Relaxed structures from a DFT study of Lu on Si's site paired with one Si vacancy in LuSi (Cmcm)

They can include metastable forms and reference structures, such as a clean host or a free molecule. Learned potentials proposed many of the starting structures, and made any amorphous part.

A periodic cell (Lu49Si46), relaxed in r2SCAN:
95
Lattice="-8.2702 10.2317 0 8.2702 10.2317 0 8.2702 0 -11.2452" pbc="T T T"
Lu 4.156 8.841 -10.374
Lu 8.246 8.841 -10.375
Si 6.2 11.052 -10.402
Lu 6.202 3.695 -10.316
Lu 10.318 3.698 -10.295
Si 4.143 5.94 -10.32
Si 8.262 5.941 -10.321
Lu 12.424 8.805 -10.29
Si 2.02 11.044 -10.272
Si 10.384 11.044 -10.272
Si 14.473 11.042 -10.303
Lu 6.202 13.914 -10.342
Lu 10.356 13.93 -10.295
Si 4.129 16.174 -10.296
Si 8.275 16.174 -10.296
Lu 8.251 19.037 -10.29
Si 6.201 9.449 -8.493
Si 4.149 4.32 -8.434
Si 8.255 4.32 -8.434
Lu 2.079 6.559 -8.431
Lu 6.202 6.564 -8.45
Lu 10.325 6.559 -8.431
Si 2.069 9.419 -8.434
Si 10.334 9.418 -8.435
Lu -0.026 11.668 -8.402
Lu 4.145 11.677 -8.443
Lu 8.257 11.677 -8.444
Lu 12.43 11.668 -8.403
Si 4.131 14.55 -8.437
Si 8.273 14.55 -8.437
Lu 6.202 16.785 -8.439
Si 6.202 19.657 -8.429
Lu 2.079 3.673 -6.564
Si 4.149 5.912 -6.56
Si 8.256 5.912 -6.56
Lu -0.013 8.786 -6.551
Lu 4.159 8.795 -6.592
Lu 8.244 8.794 -6.592
Si 2.063 11.045 -6.559
Si 6.202 11.038 -6.567
Si 10.34 11.045 -6.561
Lu 2.054 13.904 -6.564
Lu 6.202 13.91 -6.556
Si 4.131 16.145 -6.559
Si 8.273 16.145 -6.558
Lu 4.146 19.017 -6.553
Lu 6.202 3.667 -6.545
Si -2.068 11.013 -6.501
Si 0.005 4.289 -4.699
Si 4.143 4.291 -4.674
Lu 2.086 6.533 -4.699
Lu 6.202 6.537 -4.678
Si 2.114 9.419 -4.722
Si 6.202 9.421 -4.692
Si 10.29 9.419 -4.723
Lu 4.153 11.658 -4.704
Lu 8.251 11.658 -4.705
Si -0.009 14.523 -4.674
Si 4.129 14.521 -4.699
Lu 2.048 16.765 -4.7
Lu 6.202 16.782 -4.653
Lu 4.156 1.391 -4.62
Si -2.069 9.412 -4.592
Lu -0.024 11.622 -4.619
Lu -4.335 8.673 -2.875
Lu 0.198 8.673 -2.875
Si 2.022 0.781 -2.83
Lu 2.058 3.665 -2.811
Si 0.021 5.857 -2.824
Si 4.138 5.92 -2.819
Lu 4.149 8.789 -2.814
Lu 8.255 8.79 -2.815
Si 2.112 11.013 -2.829
Si 6.202 11.022 -2.813
Lu -2.069 13.866 -2.755
Lu 2.076 13.897 -2.811
Lu 6.202 13.904 -2.812
Si 4.112 16.088 -2.823
Si -0.004 16.152 -2.819
Lu -2.068 10.231 -1.875
Lu -2.068 6.598 -0.995
Lu -0.015 1.442 -0.935
Si -0.004 4.311 -0.931
Si 4.112 4.375 -0.926
Lu 2.077 6.566 -0.939
Si 6.202 9.441 -0.936
Si -6.249 9.451 -0.92
Si 2.112 9.451 -0.92
Lu 4.149 11.674 -0.935
Lu -4.334 11.79 -0.875
Lu 0.198 11.79 -0.874
Si 4.138 14.543 -0.931
Si 0.021 14.607 -0.925
Lu -2.068 16.791 -0.938
Lu 2.058 16.799 -0.938

A periodic cell (Lu49Si46), relaxed in r2SCAN:
95
Lattice="-8.2702 10.2317 0 8.2702 10.2317 0 8.2702 0 -11.2452" pbc="T T T"
Lu 6.234 3.64 -10.303
Lu 10.307 3.686 -10.304
Si 4.176 5.873 -10.303
Si 12.35 5.922 -10.309
Lu 12.389 8.789 -10.307
Si 2.063 11.04 -10.294
Si 10.347 11.042 -10.292
Si 14.472 11.017 -10.325
Lu 6.192 13.935 -10.291
Lu 10.326 13.899 -10.304
Si 8.267 16.149 -10.311
Lu 8.277 19.023 -10.311
Lu 4.032 8.76 -10.165
Lu 8.364 8.803 -10.174
Si 6.204 11.097 -10.25
Lu 2.072 6.557 -8.451
Lu 6.248 6.585 -8.491
Si 4.14 4.302 -8.441
Si 8.267 4.38 -8.445
Lu 10.323 6.572 -8.391
Si 2.03 9.445 -8.399
Si 6.198 9.477 -8.444
Si 10.378 9.455 -8.395
Lu -0.007 11.694 -8.445
Lu 4.126 11.7 -8.398
Lu 8.272 11.7 -8.395
Lu 12.421 11.673 -8.438
Si 4.125 14.566 -8.421
Si 8.265 14.572 -8.43
Lu 6.189 16.797 -8.446
Si 6.205 19.662 -8.442
Lu 2.08 3.693 -6.58
Lu 6.228 3.702 -6.592
Si 4.156 5.936 -6.586
Lu 4.149 8.806 -6.582
Lu 8.255 8.805 -6.588
Si -2.063 11.047 -6.596
Si 2.061 11.065 -6.553
Si 10.349 11.073 -6.562
Lu 2.035 13.93 -6.566
Si 8.265 16.163 -6.563
Si 8.26 5.93 -6.549
Lu -0.015 8.805 -6.549
Si 6.195 11.058 -6.52
Lu 6.194 13.935 -6.54
Si 4.136 16.165 -6.545
Lu 4.154 19.036 -6.548
Lu 4.143 1.457 -4.715
Si 0.017 4.288 -4.735
Si 4.147 4.328 -4.708
Lu 2.081 6.552 -4.694
Lu 6.199 6.564 -4.678
Si 2.096 9.436 -4.716
Si 6.198 9.427 -4.68
Si 10.307 9.434 -4.723
Si -2.063 9.459 -4.665
Lu -0.002 11.687 -4.696
Lu 4.134 11.668 -4.68
Lu 8.267 11.654 -4.704
Si 4.119 14.532 -4.683
Si -0.007 14.56 -4.661
Lu 2.063 16.783 -4.674
Lu 6.208 16.803 -4.624
Si 0.029 5.835 -2.862
Lu 0.104 8.743 -2.911
Lu -4.243 8.753 -2.944
Si -2.065 11.083 -2.86
Si 2.063 0.784 -2.831
Lu 2.081 3.649 -2.836
Si 4.124 5.918 -2.804
Lu 4.124 8.786 -2.802
Lu 8.276 8.787 -2.804
Si 2.074 11.032 -2.82
Si 6.201 11.009 -2.802
Lu -2.074 13.93 -2.812
Lu 2.053 13.897 -2.802
Lu 6.22 13.872 -2.846
Si -0.005 16.149 -2.793
Si 4.143 16.11 -2.809
Si 0.033 4.261 -0.97
Lu 2.005 6.549 -0.957
Lu 0.011 1.422 -0.941
Si 4.126 4.302 -0.934
Lu -1.961 6.286 -0.925
Lu -2.086 9.205 -0.924
Si -6.176 9.426 -0.935
Si 2.047 9.438 -0.931
Si 6.2 9.422 -0.936
Lu -4.158 11.667 -0.937
Lu 0.016 11.664 -0.932
Lu 4.134 11.659 -0.94
Si -0.01 14.54 -0.927
Si 4.129 14.509 -0.937
Lu -2.083 16.784 -0.925
Lu 2.09 16.78 -0.928

A periodic cell (Lu49Si46), relaxed in r2SCAN:
95
Lattice="-8.2702 10.2317 0 8.2702 10.2317 0 8.2702 0 -11.2452" pbc="T T T"
Lu 6.192 3.653 -10.299
Lu 10.366 3.664 -10.308
Si 4.108 5.877 -10.302
Si 8.289 5.877 -10.307
Lu 12.366 8.794 -10.273
Si 2.058 11.026 -10.307
Si 14.454 11.024 -10.324
Si 6.211 11.108 -10.252
Lu 6.212 13.936 -10.287
Lu 10.313 13.886 -10.299
Si 4.144 16.146 -10.308
Si 8.263 16.15 -10.308
Lu 8.256 19.026 -10.32
Lu 4.031 8.764 -10.202
Lu 8.446 8.768 -10.203
Si 10.366 11.017 -10.247
Lu 6.209 6.583 -8.522
Lu 10.353 6.566 -8.455
Si 6.22 9.46 -8.479
Lu -0.014 11.671 -8.454
Si 4.121 4.317 -8.431
Si 8.282 4.31 -8.448
Lu 2.055 6.559 -8.441
Si 2.03 9.442 -8.421
Si 10.379 9.462 -8.358
Lu 4.145 11.691 -8.418
Lu 8.292 11.689 -8.394
Lu 12.399 11.678 -8.415
Si 4.149 14.564 -8.42
Si 8.265 14.566 -8.409
Lu 6.204 16.802 -8.434
Si 6.194 19.666 -8.438
Lu 6.206 3.705 -6.603
Si 4.146 5.937 -6.578
Si 8.264 5.935 -6.585
Lu 4.157 8.809 -6.597
Lu 8.253 8.808 -6.574
Si -2.062 11.053 -6.594
Si 2.067 11.076 -6.61
Lu 2.068 13.935 -6.588
Lu 2.068 3.704 -6.533
Lu -0.017 8.809 -6.546
Si 6.208 11.053 -6.527
Si 10.338 11.076 -6.51
Lu 6.206 13.937 -6.517
Si 4.146 16.169 -6.543
Si 8.263 16.167 -6.536
Lu 4.157 19.041 -6.524
Si 2.109 9.462 -4.762
Lu 4.144 1.46 -4.702
Si 0.011 4.31 -4.672
Si 4.149 4.332 -4.701
Lu 2.082 6.566 -4.667
Lu 6.204 6.57 -4.686
Si 6.194 9.433 -4.683
Si 10.3 9.442 -4.7
Lu 0.022 11.69 -4.727
Lu 4.129 11.678 -4.705
Lu 8.256 11.671 -4.667
Si 4.121 14.548 -4.689
Si -0.005 14.566 -4.712
Lu 2.055 16.79 -4.68
Si -2.05 9.462 -4.642
Lu 6.209 16.814 -4.599
Lu -4.239 8.764 -2.919
Lu 0.175 8.768 -2.918
Si 2.096 11.017 -2.874
Si -2.059 11.109 -2.868
Si 2.057 0.795 -2.814
Lu 2.095 3.665 -2.812
Si 0.019 5.877 -2.814
Si 4.144 5.916 -2.812
Lu 4.096 8.795 -2.847
Lu 8.256 8.795 -2.801
Si 6.184 11.024 -2.797
Lu -2.058 13.936 -2.834
Lu 2.043 13.886 -2.822
Lu 6.192 13.884 -2.822
Si 4.109 16.108 -2.818
Si -0.007 16.15 -2.813
Lu -0.005 1.421 -0.938
Si 0.03 4.268 -0.937
Si 4.152 4.302 -0.938
Lu -2.07 6.301 -0.938
Lu 2.064 6.526 -0.938
Lu -2.024 9.239 -0.938
Si -6.195 9.434 -0.938
Si 6.144 9.428 -0.938
Lu 0.095 11.615 -0.938
Lu 4.073 11.636 -0.938
Lu -4.151 11.668 -0.939
Si -0.012 14.519 -0.938
Si 4.1 14.498 -0.937
Lu -2.073 16.792 -0.938
Lu 2.062 16.777 -0.938

A periodic cell (Lu49Si46), relaxed in r2SCAN:
95
Lattice="-8.2702 10.2317 0 8.2702 10.2317 0 8.2702 0 -11.2452" pbc="T T T"
Lu 6.199 3.652 -10.309
Lu 10.365 3.659 -10.311
Si 4.111 5.877 -10.306
Si 8.292 5.872 -10.296
Lu 12.38 8.786 -10.287
Si 2.067 11.026 -10.327
Si 14.453 11.023 -10.332
Si 6.234 11.086 -10.254
Lu 6.207 13.929 -10.295
Lu 10.308 13.887 -10.312
Si 4.138 16.143 -10.3
Si 8.258 16.155 -10.311
Lu 8.26 19.029 -10.329
Lu 4.068 8.768 -10.239
Si 10.342 11.015 -10.249
Lu 8.402 8.755 -10.129
Lu 2.059 6.549 -8.464
Lu 6.203 6.575 -8.509
Si 2.046 9.43 -8.468
Lu -0.007 11.667 -8.46
Si 4.122 4.303 -8.441
Si 8.283 4.3 -8.442
Lu 10.35 6.542 -8.408
Si 6.206 9.462 -8.449
Lu 4.147 11.69 -8.42
Lu 8.27 11.692 -8.37
Lu 12.411 11.667 -8.427
Si 4.145 14.561 -8.414
Si 8.262 14.562 -8.413
Lu 6.202 16.797 -8.43
Si 6.2 19.66 -8.443
Si 10.376 9.426 -8.339
Lu 2.068 3.688 -6.554
Lu 6.205 3.699 -6.601
Si 4.141 5.925 -6.588
Si 8.257 5.936 -6.576
Lu 0.011 8.805 -6.571
Lu 4.134 8.802 -6.601
Si -2.055 11.052 -6.601
Si 2.071 11.058 -6.617
Lu 8.246 8.808 -6.548
Si 6.184 11.054 -6.508
Si 10.343 11.062 -6.528
Lu 2.067 13.916 -6.55
Lu 6.2 13.929 -6.509
Si 4.149 16.166 -6.534
Si 8.265 16.16 -6.548
Lu 4.165 19.039 -6.516
Si 2.112 9.473 -4.77
Lu 0.039 11.695 -4.777
Lu 4.155 1.457 -4.704
Si 0.014 4.306 -4.676
Si 4.145 4.332 -4.705
Lu 2.082 6.562 -4.689
Lu 6.191 6.57 -4.693
Si 6.175 9.43 -4.673
Si 10.311 9.44 -4.694
Si -2.035 9.458 -4.657
Lu 4.084 11.669 -4.707
Lu 8.25 11.666 -4.667
Si 4.118 14.54 -4.682
Si -0.012 14.573 -4.711
Lu 2.056 16.79 -4.681
Lu 6.216 16.813 -4.612
Lu 0.196 8.785 -2.974
Lu -4.217 8.761 -2.911
Si -1.987 11.126 -2.895
Si 2.063 0.795 -2.821
Lu 2.095 3.663 -2.816
Si 0.022 5.89 -2.818
Si 4.138 5.927 -2.813
Lu 4.067 8.804 -2.807
Lu 8.256 8.799 -2.811
Si 6.129 11.023 -2.796
Lu -2.057 13.942 -2.83
Lu 2.032 13.929 -2.819
Lu 6.189 13.884 -2.819
Si 4.108 16.112 -2.821
Si -0.011 16.165 -2.815
Lu -0.012 1.425 -0.951
Lu -1.946 9.251 -0.978
Si -6.19 9.436 -0.951
Lu -4.12 11.656 -0.953
Si 0.032 4.28 -0.94
Si 4.151 4.302 -0.938
Lu -2.077 6.309 -0.938
Lu 2.062 6.561 -0.935
Si 2.032 9.441 -0.885
Si 6.173 9.428 -0.94
Lu 0.084 11.684 -0.907
Lu 4.062 11.653 -0.911
Si 4.097 14.508 -0.936
Si -0.015 14.55 -0.937
Lu -2.079 16.793 -0.935
Lu 2.064 16.78 -0.942

A periodic cell (Lu49Si46), relaxed in r2SCAN:
95
Lattice="-8.2702 10.2317 0 8.2702 10.2317 0 8.2702 0 -11.2452" pbc="T T T"
Lu 10.347 3.666 -10.321
Si 4.087 5.841 -10.253
Si 8.249 5.88 -10.317
Lu 12.399 8.795 -10.318
Si 2.061 11.034 -10.298
Si 10.348 11.033 -10.297
Si 14.475 11.012 -10.323
Si 6.205 11.08 -10.262
Lu 6.221 13.931 -10.307
Lu 10.357 13.905 -10.275
Si 4.14 16.148 -10.326
Si 8.285 16.159 -10.308
Lu 8.283 19.025 -10.309
Lu 6.17 3.642 -10.25
Lu 4.02 8.752 -10.185
Lu 8.376 8.764 -10.177
Lu 6.171 6.579 -8.499
Lu 10.335 6.555 -8.464
Si 6.199 9.464 -8.454
Lu 12.41 11.675 -8.453
Lu 6.21 16.796 -8.451
Si 4.117 4.311 -8.395
Si 8.273 4.306 -8.445
Lu 2.067 6.564 -8.408
Si 2.035 9.448 -8.396
Si 10.369 9.441 -8.405
Lu -0.008 11.672 -8.445
Lu 4.138 11.695 -8.413
Lu 8.271 11.696 -8.411
Si 4.143 14.566 -8.443
Si 8.276 14.567 -8.42
Si 6.206 19.659 -8.444
Lu 6.206 3.703 -6.587
Si 8.258 5.939 -6.586
Lu 4.15 8.816 -6.555
Lu 8.253 8.809 -6.58
Si -2.067 11.056 -6.601
Si 2.067 11.07 -6.561
Si 10.336 11.07 -6.562
Lu 2.062 13.925 -6.582
Si 4.138 16.171 -6.599
Lu 4.15 19.048 -6.569
Lu 2.062 3.693 -6.541
Si 4.138 5.939 -6.524
Lu -0.016 8.809 -6.543
Si 6.203 11.056 -6.522
Lu 6.206 13.935 -6.536
Si 8.258 16.171 -6.537
Lu 4.137 1.463 -4.711
Si 0.003 4.306 -4.678
Si 4.142 4.334 -4.68
Lu 2.065 6.556 -4.66
Lu 6.21 6.564 -4.672
Si 2.099 9.441 -4.718
Si 6.206 9.427 -4.679
Si 10.304 9.448 -4.727
Si -2.071 9.465 -4.669
Lu 0.001 11.696 -4.713
Lu 4.14 11.675 -4.67
Lu 8.263 11.672 -4.678
Si 4.117 14.542 -4.728
Si 0.006 14.567 -4.704
Lu 2.068 16.795 -4.715
Lu 6.171 16.811 -4.623
Lu -4.251 8.752 -2.939
Lu 0.108 8.764 -2.947
Si -2.065 11.082 -2.862
Lu 6.17 13.874 -2.873
Si 4.087 16.072 -2.87
Si 2.06 0.802 -2.825
Lu 2.076 3.666 -2.803
Si -0.022 5.88 -2.806
Si 4.14 5.917 -2.797
Lu 4.129 8.795 -2.805
Lu 8.283 8.793 -2.813
Si 2.078 11.033 -2.827
Si 6.205 11.012 -2.8
Lu -2.049 13.932 -2.817
Lu 2.087 13.906 -2.848
Si 0.015 16.159 -2.815
Lu -0.001 1.431 -0.939
Si -0.022 4.273 -0.939
Si 4.151 4.308 -0.939
Lu -2.201 6.202 -0.939
Lu 2.051 6.553 -0.939
Lu -2.056 9.175 -0.942
Si -6.185 9.432 -0.939
Si 2.046 9.43 -0.939
Si 6.205 9.423 -0.939
Lu 4.141 11.648 -0.939
Lu -4.148 11.662 -0.939
Lu 0.031 11.675 -0.94
Si 0.054 14.545 -0.939
Lu -2.054 16.787 -0.939
Lu 2.107 16.787 -0.939

A periodic cell (Lu49Si46), relaxed in r2SCAN:
95
Lattice="-8.2702 10.2317 0 8.2702 10.2317 0 8.2702 0 -11.2452" pbc="T T T"
Lu 6.222 3.657 -10.315
Lu 10.42 3.66 -10.28
Si 4.112 5.874 -10.318
Si 8.32 5.879 -10.304
Lu 12.4 8.785 -10.31
Si 2.061 11.022 -10.299
Si 10.344 11.034 -10.296
Si 14.473 11.024 -10.325
Lu 6.151 13.936 -10.271
Lu 10.295 13.898 -10.317
Si 4.142 16.129 -10.278
Si 8.243 16.155 -10.312
Lu 8.262 19.022 -10.31
Lu 4.032 8.765 -10.202
Lu 8.398 8.755 -10.178
Si 6.203 11.095 -10.25
Si 4.122 4.308 -8.463
Lu 2.048 6.554 -8.458
Lu 6.215 6.577 -8.532
Si 6.21 9.456 -8.465
Si 8.303 4.304 -8.447
Lu 10.373 6.563 -8.422
Si 2.029 9.433 -8.41
Si 10.377 9.449 -8.393
Lu 0 11.672 -8.448
Lu 4.138 11.699 -8.415
Lu 8.269 11.695 -8.405
Lu 12.412 11.674 -8.443
Si 4.143 14.581 -8.377
Si 8.248 14.564 -8.421
Lu 6.183 16.805 -8.418
Si 6.201 19.672 -8.435
Lu 2.067 3.694 -6.573
Lu 6.206 3.705 -6.616
Si 4.146 5.943 -6.633
Si 8.265 5.936 -6.581
Lu 4.152 8.818 -6.607
Lu 8.256 8.807 -6.578
Si -2.064 11.056 -6.599
Si 2.069 11.069 -6.567
Si 10.338 11.069 -6.555
Lu -0.014 8.808 -6.544
Si 6.206 11.057 -6.522
Lu 2.067 13.926 -6.549
Lu 6.206 13.937 -6.505
Si 4.146 16.175 -6.489
Si 8.265 16.167 -6.541
Lu 4.152 19.05 -6.514
Lu 4.137 1.467 -4.707
Si 0.032 4.304 -4.675
Si 4.143 4.349 -4.744
Lu 2.103 6.562 -4.7
Lu 6.183 6.573 -4.704
Si 2.108 9.449 -4.729
Si 6.201 9.44 -4.687
Si 10.299 9.433 -4.712
Si -2.06 9.458 -4.655
Lu 0 11.695 -4.717
Lu 4.142 11.674 -4.679
Lu 8.27 11.672 -4.674
Si 4.122 14.539 -4.659
Si -0.022 14.564 -4.701
Lu 2.048 16.785 -4.664
Lu 6.215 16.809 -4.59
Lu -4.24 8.765 -2.92
Lu 0.129 8.755 -2.945
Si -2.067 11.097 -2.873
Lu -2.12 13.937 -2.852
Si 2.061 0.79 -2.823
Lu 2.15 3.66 -2.841
Si 0.049 5.879 -2.817
Si 4.142 5.897 -2.844
Lu 4.13 8.785 -2.812
Lu 8.262 8.79 -2.812
Si 2.075 11.034 -2.825
Si 6.202 11.024 -2.796
Lu 2.025 13.898 -2.804
Lu 6.222 13.889 -2.807
Si 4.113 16.105 -2.803
Si -0.027 16.155 -2.81
Lu 0.015 1.43 -0.938
Si 0.102 4.278 -0.938
Lu -2.047 6.293 -0.938
Lu 2.123 6.541 -0.938
Lu -2.037 9.223 -0.941
Si -6.199 9.421 -0.938
Si 2.046 9.426 -0.938
Si 6.199 9.427 -0.938
Lu -4.145 11.614 -0.939
Lu 0.009 11.675 -0.939
Lu 4.126 11.659 -0.938
Si -0.077 14.541 -0.938
Si 4.1 14.511 -0.938
Lu -2.122 16.777 -0.938
Lu 2.054 16.778 -0.938

A periodic cell (Lu49Si46), relaxed in r2SCAN:
95
Lattice="-8.2702 10.2317 0 8.2702 10.2317 0 8.2702 0 -11.2452" pbc="T T T"
Si 8.398 11.709 -10.761
Si 8.264 15.954 -10.377
Lu 6.202 3.666 -10.31
Lu 10.328 3.657 -10.313
Si 4.108 5.851 -10.312
Si 8.294 5.858 -10.295
Lu 12.432 8.753 -10.297
Si 2.005 10.986 -10.289
Si 14.476 10.998 -10.3
Lu 6.232 13.78 -10.315
Lu 10.329 13.82 -10.286
Si 4.155 16.125 -10.312
Lu 8.252 18.953 -10.306
Lu 3.947 8.679 -10.239
Lu 8.509 8.73 -10.175
Si 10.502 10.944 -10.17
Lu 2.012 6.519 -8.455
Lu 6.2 6.557 -8.476
Si 6.19 9.418 -8.511
Lu 4.17 11.604 -8.527
Si 4.164 14.507 -8.46
Lu 6.243 16.747 -8.471
Si 4.111 4.297 -8.438
Si 8.277 4.288 -8.436
Lu 10.371 6.516 -8.426
Si 2.015 9.406 -8.394
Lu -0.02 11.653 -8.417
Lu 12.451 11.665 -8.386
Si 8.274 14.538 -8.392
Si 6.213 19.64 -8.416
Si 10.431 9.381 -8.307
Lu 8.302 11.597 -8.17
Lu 2.042 3.673 -6.56
Lu 6.188 3.698 -6.589
Si 4.102 5.947 -6.601
Si 8.274 5.919 -6.6
Lu 4.129 8.793 -6.559
Si -2.068 11.038 -6.551
Si 2.082 11.049 -6.566
Si 6.162 10.993 -6.559
Lu 2.098 13.914 -6.577
Lu 6.225 13.893 -6.575
Si 4.182 16.159 -6.591
Lu -0.019 8.809 -6.504
Lu 8.258 8.759 -6.529
Si 10.396 11.007 -6.469
Si 8.257 16.157 -6.542
Lu 4.198 19.012 -6.484
Si 4.037 4.359 -4.761
Lu 4.128 1.454 -4.662
Si -0.013 4.328 -4.669
Lu 6.212 6.543 -4.706
Lu 2.029 6.594 -4.688
Si 6.191 9.404 -4.661
Lu -0.007 11.683 -4.729
Lu 4.152 11.668 -4.674
Lu 8.248 11.651 -4.679
Si 0 14.487 -4.684
Si 4.235 14.582 -4.75
Lu 2.069 16.772 -4.706
Lu 6.231 16.822 -4.665
Si 10.36 9.387 -4.633
Si -2.054 9.482 -4.618
Si 2.054 9.475 -4.644
Lu -2.327 13.977 -3.006
Lu 2.306 13.965 -3.023
Si 2.014 0.787 -2.82
Lu 2.041 3.702 -2.816
Si -0.005 5.961 -2.792
Si 4.091 5.963 -2.837
Lu 8.248 8.719 -2.814
Lu 4.139 8.803 -2.8
Si 6.202 11.022 -2.795
Si 2.02 11.112 -2.77
Lu 6.21 13.93 -2.796
Si -0.001 15.926 -2.769
Si 4.179 16.194 -2.806
Lu -4.079 8.851 -2.713
Lu -0.029 8.93 -2.693
Si -2.063 11.134 -2.747
Lu -0.039 13.03 -1.694
Si 4.112 4.375 -0.955
Lu -4.344 11.79 -0.986
Lu -2.054 16.707 -0.952
Lu 2.041 16.719 -0.952
Lu -0.018 1.426 -0.93
Si -0.007 4.329 -0.942
Lu -2.047 6.63 -0.871
Lu 2.064 6.59 -0.922
Si -6.255 9.407 -0.942
Si 2.141 9.434 -0.926
Si 6.212 9.4 -0.927
Lu 4.157 11.684 -0.934
Si 4.129 14.546 -0.949
Lu -1.981 10.259 -0.066
